Relaxed structures from a DFT study of an adlayer of atomic F on Rh(211)

They can include metastable forms and reference structures, such as a clean host or a free molecule. Learned potentials proposed many of the starting structures, and made any amorphous part.

A slab (F14Rh72), relaxed in rev-vdW-DF2 with the first 36 atoms held:
86
Lattice="10.4379 0 0 -2.0876 10.227 0 0 0 25" pbc="T T F"
Rh 9.394 0.852 6
Rh 7.307 2.557 6
Rh 5.219 4.261 6
Rh 3.131 5.966 6
Rh 1.044 7.67 6
Rh -1.044 9.375 6
Rh 3.479 0 6.778
Rh 1.392 1.704 6.778
Rh -0.696 3.409 6.778
Rh 7.654 5.114 6.778
Rh 5.567 6.818 6.778
Rh 3.479 8.523 6.778
Rh 5.915 0.852 7.556
Rh 3.827 2.557 7.556
Rh 1.74 4.261 7.556
Rh -0.348 5.966 7.556
Rh 8.002 7.67 7.556
Rh 5.915 9.375 7.556
Rh 0 0 8.334
Rh 8.35 1.704 8.334
Rh 6.263 3.409 8.334
Rh 4.175 5.114 8.334
Rh 2.088 6.818 8.334
Rh 0 8.523 8.334
Rh 2.436 0.852 9.112
Rh 0.348 2.557 9.112
Rh 8.698 4.261 9.112
Rh 6.611 5.966 9.112
Rh 4.523 7.67 9.112
Rh 2.436 9.375 9.112
Rh 6.959 0 9.89
Rh 4.871 1.704 9.89
Rh 2.783 3.409 9.89
Rh 0.696 5.114 9.89
Rh -1.392 6.818 9.89
Rh 6.959 8.523 9.89
Rh 9.382 0.824 10.646
Rh 3.115 5.937 10.639
Rh 1.027 7.65 10.634
Rh 7.288 2.534 10.653
Rh 5.201 4.229 10.658
Rh -1.067 9.348 10.651
Rh 3.479 0.001 11.431
Rh 1.386 1.702 11.397
Rh -0.69 3.404 11.398
Rh 7.66 5.104 11.408
Rh 5.568 6.811 11.423
Rh 3.475 8.524 11.365
Rh -0.346 5.97 12.23
Rh 5.899 9.396 12.19
Rh 5.927 0.846 12.258
Rh 3.843 2.557 12.266
Rh 1.747 4.271 12.312
Rh 8.033 7.662 12.294
Rh 8.357 1.718 12.932
Rh 4.199 5.159 12.918
Rh 2.103 6.837 12.89
Rh 0.041 8.554 12.919
Rh 0.024 0.021 12.956
Rh 6.287 3.434 12.959
Rh 0.316 2.529 13.606
Rh 8.665 4.263 13.645
Rh 4.519 7.664 13.635
Rh 2.471 0.82 13.671
Rh 6.572 5.983 13.664
Rh 2.412 9.368 13.655
Rh 6.866 8.455 14.477
Rh 4.826 1.607 14.569
F 8.04 1.216 14.914
Rh 2.561 3.314 14.87
F 3.808 4.862 14.908
F 1.761 6.4 14.865
F -0.268 8.127 14.891
F 6.185 3.204 14.981
Rh 0.518 4.873 14.955
Rh 8.73 6.753 14.957
F 8.207 9.959 15.003
Rh 4.695 9.935 15.085
F 1.453 1.727 15.441
F 9.643 3.436 15.471
F 3.389 8.456 15.468
F 7.214 5.629 15.636
F 3.801 2.578 16.212
F 5.64 0.811 16.327
F 5.995 8.884 16.28
F -0.473 5.958 16.378

A slab (F14Rh72), relaxed in rev-vdW-DF2 with the first 36 atoms held:
86
Lattice="10.4379 0 0 -2.0876 10.227 0 0 0 25" pbc="T T F"
Rh 9.394 0.852 6
Rh 7.307 2.557 6
Rh 5.219 4.261 6
Rh 3.131 5.966 6
Rh 1.044 7.67 6
Rh -1.044 9.375 6
Rh 3.479 0 6.778
Rh 1.392 1.704 6.778
Rh -0.696 3.409 6.778
Rh 7.654 5.114 6.778
Rh 5.567 6.818 6.778
Rh 3.479 8.523 6.778
Rh 5.915 0.852 7.556
Rh 3.827 2.557 7.556
Rh 1.74 4.261 7.556
Rh -0.348 5.966 7.556
Rh 8.002 7.67 7.556
Rh 5.915 9.375 7.556
Rh 0 0 8.334
Rh 8.35 1.704 8.334
Rh 6.263 3.409 8.334
Rh 4.175 5.114 8.334
Rh 2.088 6.818 8.334
Rh 0 8.523 8.334
Rh 2.436 0.852 9.112
Rh 0.348 2.557 9.112
Rh 8.698 4.261 9.112
Rh 6.611 5.966 9.112
Rh 4.523 7.67 9.112
Rh 2.436 9.375 9.112
Rh 6.959 0 9.89
Rh 4.871 1.704 9.89
Rh 2.783 3.409 9.89
Rh 0.696 5.114 9.89
Rh -1.392 6.818 9.89
Rh 6.959 8.523 9.89
Rh 9.375 0.834 10.64
Rh 3.113 5.948 10.64
Rh 7.281 2.529 10.657
Rh 5.21 4.233 10.651
Rh 1.018 7.643 10.657
Rh -1.052 9.347 10.651
Rh 1.384 1.707 11.377
Rh -0.685 3.409 11.405
Rh 7.644 5.101 11.439
Rh 5.559 6.82 11.377
Rh 3.49 8.522 11.405
Rh 1.381 10.215 11.439
Rh 3.818 2.573 12.206
Rh 1.75 4.251 12.23
Rh 7.993 7.687 12.206
Rh 5.925 9.364 12.23
Rh 5.942 0.842 12.307
Rh -0.32 5.955 12.307
Rh -0.003 0.021 12.918
Rh 8.383 1.728 12.909
Rh 4.172 5.134 12.918
Rh 2.12 6.842 12.909
Rh 6.282 3.44 12.975
Rh 0.019 8.553 12.975
Rh 0.344 2.555 13.643
Rh 4.519 7.669 13.643
Rh 2.423 0.848 13.656
Rh 8.656 4.279 13.661
Rh 6.598 5.961 13.656
Rh 2.393 9.392 13.661
Rh 4.789 1.653 14.508
Rh 8.965 6.767 14.508
F 8.062 1.285 14.871
F 3.8 4.64 14.884
Rh 0.384 5.01 14.945
F 1.8 6.398 14.871
F 7.975 9.754 14.884
Rh 4.559 10.123 14.945
F 6.139 3.208 15.024
F -0.124 8.322 15.024
Rh 2.579 3.105 15.105
Rh 6.755 8.219 15.105
F 1.358 1.569 15.501
F 5.534 6.682 15.501
F 9.344 3.802 15.594
F 3.082 8.915 15.594
F 3.966 2.11 16.314
F 8.141 7.224 16.314
F 1.507 4.301 16.453
F 5.682 9.414 16.453

A slab (F14Rh72), relaxed in rev-vdW-DF2 with the first 36 atoms held:
86
Lattice="10.4379 0 0 -2.0876 10.227 0 0 0 25" pbc="T T F"
Rh 9.394 0.852 6
Rh 7.307 2.557 6
Rh 5.219 4.261 6
Rh 3.131 5.966 6
Rh 1.044 7.67 6
Rh -1.044 9.375 6
Rh 3.479 0 6.778
Rh 1.392 1.704 6.778
Rh -0.696 3.409 6.778
Rh 7.654 5.114 6.778
Rh 5.567 6.818 6.778
Rh 3.479 8.523 6.778
Rh 5.915 0.852 7.556
Rh 3.827 2.557 7.556
Rh 1.74 4.261 7.556
Rh -0.348 5.966 7.556
Rh 8.002 7.67 7.556
Rh 5.915 9.375 7.556
Rh 0 0 8.334
Rh 8.35 1.704 8.334
Rh 6.263 3.409 8.334
Rh 4.175 5.114 8.334
Rh 2.088 6.818 8.334
Rh 0 8.523 8.334
Rh 2.436 0.852 9.112
Rh 0.348 2.557 9.112
Rh 8.698 4.261 9.112
Rh 6.611 5.966 9.112
Rh 4.523 7.67 9.112
Rh 2.436 9.375 9.112
Rh 6.959 0 9.89
Rh 4.871 1.704 9.89
Rh 2.783 3.409 9.89
Rh 0.696 5.114 9.89
Rh -1.392 6.818 9.89
Rh 6.959 8.523 9.89
Rh 9.373 0.826 10.634
Rh 7.283 2.534 10.65
Rh 5.201 4.233 10.65
Rh 3.11 5.939 10.634
Rh 1.02 7.647 10.65
Rh -1.062 9.347 10.65
Rh 1.391 1.711 11.388
Rh -0.689 3.409 11.388
Rh 7.647 5.104 11.428
Rh 5.566 6.824 11.388
Rh 3.486 8.523 11.388
Rh 1.384 10.218 11.428
Rh 5.918 0.862 12.258
Rh 3.837 2.562 12.258
Rh 1.745 4.267 12.297
Rh -0.344 5.975 12.258
Rh 8.012 7.676 12.258
Rh 5.92 9.38 12.297
Rh 0.018 0.025 12.9
Rh 8.372 1.726 12.9
Rh 4.193 5.138 12.9
Rh 2.109 6.84 12.9
Rh 6.293 3.446 12.967
Rh 0.031 8.559 12.967
Rh 0.321 2.523 13.597
Rh 4.496 7.637 13.597
Rh 2.458 0.824 13.661
Rh 8.666 4.278 13.661
Rh 6.634 5.937 13.661
Rh 2.403 9.391 13.661
Rh 4.831 1.655 14.547
Rh 9.006 6.769 14.547
F 8.088 1.263 14.875
Rh 2.546 3.236 14.92
Rh 0.575 4.847 14.92
F 3.797 4.766 14.875
F 1.825 6.377 14.875
Rh 6.721 8.35 14.92
F 7.972 9.88 14.875
Rh 4.75 9.96 14.92
F 6.169 3.293 15.003
F -0.093 8.407 15.003
F 1.423 1.64 15.453
F 9.672 3.429 15.453
F 5.599 6.753 15.453
F 3.409 8.542 15.453
F 5.843 0.808 16.251
F 3.798 2.476 16.251
F -0.42 5.921 16.251
F 7.973 7.589 16.25

A slab (F14Rh72), relaxed in rev-vdW-DF2 with the first 36 atoms held:
86
Lattice="10.4379 0 0 -2.0876 10.227 0 0 0 25" pbc="T T F"
Rh 9.394 0.852 6
Rh 7.307 2.557 6
Rh 5.219 4.261 6
Rh 3.131 5.966 6
Rh 1.044 7.67 6
Rh -1.044 9.375 6
Rh 3.479 0 6.778
Rh 1.392 1.704 6.778
Rh -0.696 3.409 6.778
Rh 7.654 5.114 6.778
Rh 5.567 6.818 6.778
Rh 3.479 8.523 6.778
Rh 5.915 0.852 7.556
Rh 3.827 2.557 7.556
Rh 1.74 4.261 7.556
Rh -0.348 5.966 7.556
Rh 8.002 7.67 7.556
Rh 5.915 9.375 7.556
Rh 0 0 8.334
Rh 8.35 1.704 8.334
Rh 6.263 3.409 8.334
Rh 4.175 5.114 8.334
Rh 2.088 6.818 8.334
Rh 0 8.523 8.334
Rh 2.436 0.852 9.112
Rh 0.348 2.557 9.112
Rh 8.698 4.261 9.112
Rh 6.611 5.966 9.112
Rh 4.523 7.67 9.112
Rh 2.436 9.375 9.112
Rh 6.959 0 9.89
Rh 4.871 1.704 9.89
Rh 2.783 3.409 9.89
Rh 0.696 5.114 9.89
Rh -1.392 6.818 9.89
Rh 6.959 8.523 9.89
Rh 3.12 5.941 10.637
Rh 1.022 7.654 10.637
Rh 9.383 0.828 10.654
Rh 7.284 2.54 10.654
Rh 5.199 4.227 10.658
Rh -1.073 9.349 10.658
Rh 3.476 0.001 11.43
Rh 1.38 1.706 11.417
Rh 9.741 3.408 11.384
Rh 7.658 5.102 11.414
Rh 5.569 6.814 11.429
Rh 3.474 8.518 11.364
Rh 5.939 0.843 12.203
Rh 1.732 4.266 12.236
Rh -0.343 5.958 12.236
Rh 5.901 9.396 12.201
Rh 3.816 2.581 12.309
Rh 8.029 7.663 12.306
Rh 8.366 1.725 12.943
Rh 4.196 5.162 12.915
Rh 2.087 6.817 12.893
Rh 0.043 8.551 12.915
Rh 0.021 0.023 12.969
Rh 6.281 3.433 12.97
Rh 0.346 2.554 13.649
Rh 8.7 4.263 13.648
Rh 4.504 7.659 13.643
Rh 2.428 9.352 13.645
Rh 2.466 0.814 13.664
Rh 6.567 5.988 13.665
Rh 4.841 1.583 14.504
Rh 6.846 8.468 14.501
F 1.702 6.344 14.847
F 7.972 1.236 14.923
Rh 2.779 3.09 14.933
F 3.861 4.762 14.886
Rh 8.742 6.751 14.93
F -0.276 8.145 14.888
F 6.098 3.19 15.009
F 8.166 10.02 15.01
Rh 0.466 4.823 15.079
Rh 4.642 9.945 15.126
F 9.683 3.303 15.505
F 3.385 8.417 15.482
F 1.938 1.394 15.613
F 7.253 5.583 15.61
F 5.409 0.835 16.306
F 6 8.866 16.304
F 1.872 4.067 16.44
F -0.563 6.047 16.437

A slab (F16Rh72), relaxed in rev-vdW-DF2 with the first 36 atoms held:
88
Lattice="10.4379 0 0 -2.0876 10.227 0 0 0 25" pbc="T T F"
Rh 9.394 0.852 6
Rh 7.307 2.557 6
Rh 5.219 4.261 6
Rh 3.131 5.966 6
Rh 1.044 7.67 6
Rh -1.044 9.375 6
Rh 3.479 0 6.778
Rh 1.392 1.704 6.778
Rh -0.696 3.409 6.778
Rh 7.654 5.114 6.778
Rh 5.567 6.818 6.778
Rh 3.479 8.523 6.778
Rh 5.915 0.852 7.556
Rh 3.827 2.557 7.556
Rh 1.74 4.261 7.556
Rh -0.348 5.966 7.556
Rh 8.002 7.67 7.556
Rh 5.915 9.375 7.556
Rh 0 0 8.334
Rh 8.35 1.704 8.334
Rh 6.263 3.409 8.334
Rh 4.175 5.114 8.334
Rh 2.088 6.818 8.334
Rh 0 8.523 8.334
Rh 2.436 0.852 9.112
Rh 0.348 2.557 9.112
Rh 8.698 4.261 9.112
Rh 6.611 5.966 9.112
Rh 4.523 7.67 9.112
Rh 2.436 9.375 9.112
Rh 6.959 0 9.89
Rh 4.871 1.704 9.89
Rh 2.783 3.409 9.89
Rh 0.696 5.114 9.89
Rh -1.392 6.818 9.89
Rh 6.959 8.523 9.89
Rh 9.372 0.825 10.631
Rh 7.293 2.534 10.63
Rh 5.199 4.243 10.63
Rh 3.109 5.938 10.631
Rh 1.03 7.647 10.63
Rh -1.063 9.357 10.63
Rh 3.484 0.004 11.407
Rh 1.398 1.708 11.416
Rh -0.693 3.415 11.415
Rh 7.659 5.118 11.407
Rh 5.574 6.821 11.416
Rh 3.482 8.529 11.415
Rh 5.912 0.867 12.25
Rh 8.017 7.67 12.25
Rh 3.842 2.557 12.251
Rh 1.744 4.266 12.346
Rh -0.351 5.98 12.25
Rh 5.919 9.38 12.346
Rh 0.014 0.015 12.889
Rh 8.363 1.721 12.889
Rh 6.274 3.422 12.902
Rh 4.189 5.129 12.89
Rh 2.1 6.835 12.89
Rh 0.011 8.535 12.902
Rh 2.424 0.809 13.627
Rh 0.313 2.514 13.608
Rh 8.659 4.241 13.627
Rh 6.599 5.923 13.628
Rh 4.488 7.628 13.608
Rh 2.397 9.355 13.627
F 8.073 1.296 14.865
F 5.896 2.962 14.856
Rh 2.555 3.249 14.932
F 3.828 4.761 14.864
Rh 0.583 4.861 14.933
F 1.81 6.409 14.865
F -0.367 8.075 14.856
Rh 6.731 8.362 14.933
F 8.004 9.873 14.864
Rh 4.758 9.974 14.933
Rh 4.653 1.44 15.089
Rh 8.828 6.553 15.089
F 1.355 1.731 15.466
F -0.668 3.384 15.466
F 7.597 5.051 15.524
F 5.53 6.845 15.466
F 3.506 8.498 15.465
F 1.334 10.166 15.523
F 6.056 0.737 16.476
F 3.683 2.675 16.475
F -0.206 5.852 16.476
F 7.858 7.788 16.476

A slab (F16Rh72), relaxed in rev-vdW-DF2 with the first 36 atoms held:
88
Lattice="10.4379 0 0 -2.0876 10.227 0 0 0 25" pbc="T T F"
Rh 9.394 0.852 6
Rh 7.307 2.557 6
Rh 5.219 4.261 6
Rh 3.131 5.966 6
Rh 1.044 7.67 6
Rh -1.044 9.375 6
Rh 3.479 0 6.778
Rh 1.392 1.704 6.778
Rh -0.696 3.409 6.778
Rh 7.654 5.114 6.778
Rh 5.567 6.818 6.778
Rh 3.479 8.523 6.778
Rh 5.915 0.852 7.556
Rh 3.827 2.557 7.556
Rh 1.74 4.261 7.556
Rh -0.348 5.966 7.556
Rh 8.002 7.67 7.556
Rh 5.915 9.375 7.556
Rh 0 0 8.334
Rh 8.35 1.704 8.334
Rh 6.263 3.409 8.334
Rh 4.175 5.114 8.334
Rh 2.088 6.818 8.334
Rh 0 8.523 8.334
Rh 2.436 0.852 9.112
Rh 0.348 2.557 9.112
Rh 8.698 4.261 9.112
Rh 6.611 5.966 9.112
Rh 4.523 7.67 9.112
Rh 2.436 9.375 9.112
Rh 6.959 0 9.89
Rh 4.871 1.704 9.89
Rh 2.783 3.409 9.89
Rh 0.696 5.114 9.89
Rh -1.392 6.818 9.89
Rh 6.959 8.523 9.89
Rh 9.377 0.834 10.637
Rh 1.036 7.656 10.645
Rh -1.06 9.357 10.648
Rh 7.281 2.529 10.65
Rh 5.208 4.235 10.655
Rh 3.12 5.945 10.653
Rh 1.382 1.709 11.418
Rh -0.698 3.419 11.391
Rh 7.658 5.107 11.4
Rh 5.567 6.811 11.426
Rh 3.478 8.502 11.433
Rh 1.371 10.21 11.444
Rh 3.823 2.568 12.202
Rh 1.743 4.247 12.226
Rh -0.342 5.971 12.165
Rh 7.996 7.665 12.236
Rh 5.917 9.365 12.225
Rh 5.949 0.837 12.309
Rh 8.395 1.75 12.892
Rh 6.313 3.454 12.945
Rh 2.063 6.79 12.941
Rh -0.011 8.505 12.934
Rh 8.347 10.224 12.923
Rh 4.169 5.132 12.957
Rh 2.409 0.837 13.681
Rh 0.337 2.55 13.651
Rh 8.835 4.436 13.713
Rh 6.606 5.964 13.662
Rh 4.516 7.668 13.677
Rh 2.362 9.364 13.659
Rh 4.79 1.639 14.472
F 8.034 1.273 14.821
F 3.74 4.585 14.897
F 1.608 6.219 14.858
F -0.437 7.946 14.857
F 7.937 9.713 14.858
Rh 4.49 10.164 14.942
F 6.158 3.129 14.964
Rh 0.55 4.561 15.235
Rh 8.568 6.6 15.222
Rh 6.564 8.312 15.232
Rh 2.637 2.955 15.264
F 1.746 1.2 15.643
F -0.443 2.89 15.648
F 5.03 7.096 15.641
F 2.947 9.053 15.627
F 7.112 5.353 15.677
F 4.129 2.031 16.346
F -0.54 5.737 16.479
F 5.574 9.612 16.519
F 1.89 4.141 16.747
F 7.914 7.864 16.702

A slab (F16Rh72), relaxed in rev-vdW-DF2 with the first 36 atoms held:
88
Lattice="10.4379 0 0 -2.0876 10.227 0 0 0 25" pbc="T T F"
Rh 9.394 0.852 6
Rh 7.307 2.557 6
Rh 5.219 4.261 6
Rh 3.131 5.966 6
Rh 1.044 7.67 6
Rh -1.044 9.375 6
Rh 3.479 0 6.778
Rh 1.392 1.704 6.778
Rh -0.696 3.409 6.778
Rh 7.654 5.114 6.778
Rh 5.567 6.818 6.778
Rh 3.479 8.523 6.778
Rh 5.915 0.852 7.556
Rh 3.827 2.557 7.556
Rh 1.74 4.261 7.556
Rh -0.348 5.966 7.556
Rh 8.002 7.67 7.556
Rh 5.915 9.375 7.556
Rh 0 0 8.334
Rh 8.35 1.704 8.334
Rh 6.263 3.409 8.334
Rh 4.175 5.114 8.334
Rh 2.088 6.818 8.334
Rh 0 8.523 8.334
Rh 2.436 0.852 9.112
Rh 0.348 2.557 9.112
Rh 8.698 4.261 9.112
Rh 6.611 5.966 9.112
Rh 4.523 7.67 9.112
Rh 2.436 9.375 9.112
Rh 6.959 0 9.89
Rh 4.871 1.704 9.89
Rh 2.783 3.409 9.89
Rh 0.696 5.114 9.89
Rh -1.392 6.818 9.89
Rh 6.959 8.523 9.89
Rh 9.38 0.834 10.632
Rh 7.287 2.537 10.631
Rh 5.199 4.235 10.632
Rh 3.115 5.945 10.629
Rh 1.023 7.645 10.632
Rh -1.058 9.351 10.631
Rh 3.486 0.001 11.416
Rh 1.396 1.705 11.415
Rh -0.695 3.412 11.415
Rh 7.656 5.119 11.415
Rh 5.571 6.827 11.407
Rh 3.489 8.527 11.407
Rh 5.925 0.852 12.238
Rh 1.748 4.272 12.245
Rh 8.001 7.681 12.237
Rh 5.917 9.377 12.243
Rh 3.829 2.567 12.347
Rh -0.338 5.969 12.347
Rh 8.35 1.698 12.902
Rh 6.275 3.43 12.89
Rh 4.201 5.141 12.896
Rh 2.11 6.849 12.896
Rh 0.018 8.539 12.89
Rh 8.344 10.225 12.902
Rh 2.391 0.802 13.609
Rh 0.303 2.502 13.621
Rh 8.658 4.207 13.609
Rh 6.579 5.971 13.632
Rh 4.515 7.659 13.638
Rh 2.447 9.344 13.634
F 7.975 1.262 14.864
Rh 4.616 1.565 14.915
F 5.898 3.069 14.861
Rh 2.639 3.161 14.943
F 3.872 4.7 14.866
Rh 0.476 4.927 14.943
F 1.745 6.436 14.865
Rh 8.956 6.546 14.914
F -0.257 8.096 14.863
F 7.994 9.769 14.864
Rh 6.738 8.254 15.127
Rh 4.646 9.962 15.127
F 3.41 0.056 15.463
F 1.38 1.689 15.472
F 9.712 3.409 15.474
F 7.705 5.072 15.458
F 5.517 6.748 15.554
F 3.397 8.479 15.555
F 1.72 4.243 16.398
F 5.745 0.978 16.454
F 8.153 7.534 16.453
F 5.952 9.425 16.604

A slab (F16Rh72), relaxed in rev-vdW-DF2 with the first 36 atoms held:
88
Lattice="10.4379 0 0 -2.0876 10.227 0 0 0 25" pbc="T T F"
Rh 9.394 0.852 6
Rh 7.307 2.557 6
Rh 5.219 4.261 6
Rh 3.131 5.966 6
Rh 1.044 7.67 6
Rh -1.044 9.375 6
Rh 3.479 0 6.778
Rh 1.392 1.704 6.778
Rh -0.696 3.409 6.778
Rh 7.654 5.114 6.778
Rh 5.567 6.818 6.778
Rh 3.479 8.523 6.778
Rh 5.915 0.852 7.556
Rh 3.827 2.557 7.556
Rh 1.74 4.261 7.556
Rh -0.348 5.966 7.556
Rh 8.002 7.67 7.556
Rh 5.915 9.375 7.556
Rh 0 0 8.334
Rh 8.35 1.704 8.334
Rh 6.263 3.409 8.334
Rh 4.175 5.114 8.334
Rh 2.088 6.818 8.334
Rh 0 8.523 8.334
Rh 2.436 0.852 9.112
Rh 0.348 2.557 9.112
Rh 8.698 4.261 9.112
Rh 6.611 5.966 9.112
Rh 4.523 7.67 9.112
Rh 2.436 9.375 9.112
Rh 6.959 0 9.89
Rh 4.871 1.704 9.89
Rh 2.783 3.409 9.89
Rh 0.696 5.114 9.89
Rh -1.392 6.818 9.89
Rh 6.959 8.523 9.89
Rh 9.379 0.832 10.637
Rh 7.292 2.537 10.648
Rh 5.207 4.251 10.645
Rh 3.114 5.951 10.653
Rh 1.02 7.654 10.655
Rh -1.066 9.344 10.65
Rh 3.472 0.002 11.4
Rh 1.402 1.704 11.392
Rh -0.69 3.4 11.418
Rh 7.642 5.09 11.444
Rh 5.547 6.813 11.434
Rh 3.472 8.521 11.426
Rh 5.911 0.844 12.236
Rh 3.831 2.564 12.165
Rh 1.725 4.261 12.226
Rh -0.336 5.963 12.202
Rh 5.905 9.374 12.226
Rh 7.981 7.7 12.309
Rh 0.035 0.052 12.892
Rh 8.348 1.7 12.923
Rh 6.248 3.394 12.934
Rh 4.153 5.083 12.942
Rh 0.034 8.58 12.945
Rh 2.107 6.815 12.956
Rh 2.58 1.02 13.712
Rh 0.343 2.544 13.652
Rh 8.689 4.231 13.681
Rh 6.615 5.892 13.659
Rh 4.522 7.663 13.678
Rh 2.434 9.369 13.662
Rh 8.997 6.725 14.471
F 7.989 9.831 14.821
F 7.928 1.195 14.858
F 5.783 2.863 14.856
F 3.683 4.522 14.858
F 1.656 6.284 14.896
Rh 6.973 8.136 14.943
F -0.254 8.364 14.965
Rh 4.75 1.19 15.224
Rh 2.272 3.153 15.236
Rh 4.742 9.797 15.233
Rh 0.281 4.877 15.263
F 0.832 1.849 15.649
F 9.177 3.654 15.643
F 6.195 6.401 15.628
F 3.859 8.05 15.641
F 1.734 9.741 15.679
F -0.922 6.154 16.345
F 3.642 2.322 16.483
F 6.215 9.088 16.519
F 6.12 0.803 16.703
F 1.592 4.383 16.747

A slab (F18Rh72), relaxed in rev-vdW-DF2 with the first 36 atoms held:
90
Lattice="10.4379 0 0 -2.0876 10.227 0 0 0 25" pbc="T T F"
Rh 9.394 0.852 6
Rh 7.307 2.557 6
Rh 5.219 4.261 6
Rh 3.131 5.966 6
Rh 1.044 7.67 6
Rh -1.044 9.375 6
Rh 3.479 0 6.778
Rh 1.392 1.704 6.778
Rh -0.696 3.409 6.778
Rh 7.654 5.114 6.778
Rh 5.567 6.818 6.778
Rh 3.479 8.523 6.778
Rh 5.915 0.852 7.556
Rh 3.827 2.557 7.556
Rh 1.74 4.261 7.556
Rh -0.348 5.966 7.556
Rh 8.002 7.67 7.556
Rh 5.915 9.375 7.556
Rh 0 0 8.334
Rh 8.35 1.704 8.334
Rh 6.263 3.409 8.334
Rh 4.175 5.114 8.334
Rh 2.088 6.818 8.334
Rh 0 8.523 8.334
Rh 2.436 0.852 9.112
Rh 0.348 2.557 9.112
Rh 8.698 4.261 9.112
Rh 6.611 5.966 9.112
Rh 4.523 7.67 9.112
Rh 2.436 9.375 9.112
Rh 6.959 0 9.89
Rh 4.871 1.704 9.89
Rh 2.783 3.409 9.89
Rh 0.696 5.114 9.89
Rh -1.392 6.818 9.89
Rh 6.959 8.523 9.89
Rh 9.377 0.832 10.631
Rh 7.29 2.536 10.632
Rh 5.202 4.24 10.631
Rh 3.115 5.945 10.632
Rh 1.027 7.649 10.631
Rh -1.061 9.354 10.632
Rh 3.484 0.005 11.418
Rh 1.397 1.71 11.418
Rh -0.691 3.415 11.418
Rh 7.66 5.119 11.418
Rh 5.572 6.823 11.418
Rh 3.484 8.528 11.418
Rh 5.92 0.858 12.262
Rh 3.832 2.562 12.26
Rh 1.745 4.267 12.261
Rh -0.343 5.971 12.26
Rh 8.007 7.676 12.261
Rh 5.92 9.381 12.26
Rh 0.007 0.009 12.894
Rh 8.358 1.713 12.894
Rh 6.27 3.417 12.894
Rh 4.182 5.122 12.894
Rh 2.095 6.826 12.894
Rh 0.007 8.531 12.894
Rh 2.414 0.826 13.63
Rh 0.326 2.53 13.63
Rh 8.677 4.235 13.63
Rh 6.589 5.938 13.63
Rh 4.502 7.644 13.63
Rh 2.413 9.348 13.63
F 7.991 1.263 14.844
F 5.902 2.968 14.844
F 3.815 4.671 14.844
F 1.727 6.377 14.844
F -0.36 8.08 14.844
F 7.99 9.785 14.843
Rh 4.656 1.442 15.065
Rh 2.567 3.147 15.066
Rh 0.481 4.851 15.066
Rh 8.83 6.556 15.066
Rh 6.743 8.26 15.065
Rh 4.656 9.966 15.064
F 1.34 1.648 15.516
F 9.691 3.353 15.516
F 7.602 5.057 15.516
F 5.515 6.761 15.515
F 3.428 8.466 15.514
F 1.34 10.17 15.515
F 5.936 0.88 16.529
F 3.846 2.582 16.529
F 1.761 4.29 16.53
F -0.327 5.993 16.529
F 8.023 7.697 16.53
F 5.934 9.4 16.528

A slab (F18Rh72), relaxed in rev-vdW-DF2 with the first 36 atoms held:
90
Lattice="10.4379 0 0 -2.0876 10.227 0 0 0 25" pbc="T T F"
Rh 9.394 0.852 6
Rh 7.307 2.557 6
Rh 5.219 4.261 6
Rh 3.131 5.966 6
Rh 1.044 7.67 6
Rh -1.044 9.375 6
Rh 3.479 0 6.778
Rh 1.392 1.704 6.778
Rh -0.696 3.409 6.778
Rh 7.654 5.114 6.778
Rh 5.567 6.818 6.778
Rh 3.479 8.523 6.778
Rh 5.915 0.852 7.556
Rh 3.827 2.557 7.556
Rh 1.74 4.261 7.556
Rh -0.348 5.966 7.556
Rh 8.002 7.67 7.556
Rh 5.915 9.375 7.556
Rh 0 0 8.334
Rh 8.35 1.704 8.334
Rh 6.263 3.409 8.334
Rh 4.175 5.114 8.334
Rh 2.088 6.818 8.334
Rh 0 8.523 8.334
Rh 2.436 0.852 9.112
Rh 0.348 2.557 9.112
Rh 8.698 4.261 9.112
Rh 6.611 5.966 9.112
Rh 4.523 7.67 9.112
Rh 2.436 9.375 9.112
Rh 6.959 0 9.89
Rh 4.871 1.704 9.89
Rh 2.783 3.409 9.89
Rh 0.696 5.114 9.89
Rh -1.392 6.818 9.89
Rh 6.959 8.523 9.89
Rh 9.384 0.827 10.643
Rh 7.3 2.534 10.642
Rh 3.132 5.942 10.645
Rh 1.037 7.646 10.644
Rh -1.048 9.348 10.641
Rh 5.205 4.234 10.65
Rh 1.394 1.679 11.419
Rh -0.677 3.389 11.421
Rh 7.673 5.103 11.415
Rh 5.584 6.8 11.42
Rh 3.493 8.508 11.422
Rh 1.405 10.213 11.428
Rh 5.911 0.855 12.238
Rh 1.739 4.251 12.232
Rh -0.342 5.948 12.232
Rh 8.011 7.663 12.214
Rh 5.92 9.375 12.236
Rh 3.839 2.556 12.257
Rh 8.358 1.699 12.911
Rh 6.285 3.421 12.916
Rh 4.208 5.15 12.944
Rh 2.088 6.816 12.923
Rh 0.007 8.511 12.924
Rh -2.078 10.213 12.906
Rh 8.672 4.242 13.646
Rh 2.403 0.84 13.665
Rh 0.391 2.564 13.695
Rh 6.642 6.005 13.671
Rh 4.529 7.689 13.662
Rh 2.425 9.367 13.653
Rh 2.707 3.39 14.51
F 7.942 1.174 14.827
F 1.671 6.217 14.83
F 7.964 9.642 14.807
F 5.939 2.925 14.858
F -0.361 7.995 14.858
F 4.066 4.913 14.956
Rh 4.514 1.57 15.136
Rh 0.239 4.848 15.155
Rh 8.704 6.582 15.211
Rh 6.566 8.296 15.184
Rh 4.47 10.006 15.162
F 0.383 1.725 15.425
F 2.999 0.364 15.618
F 9.149 3.684 15.633
F 7.173 5.369 15.623
F 2.967 8.767 15.606
F 5.064 7.11 15.658
F 1.633 4.003 16.249
F 3.707 2.78 16.413
F 5.766 0.969 16.593
F -0.363 6.087 16.639
F 7.904 7.797 16.615
F 5.833 9.534 16.6
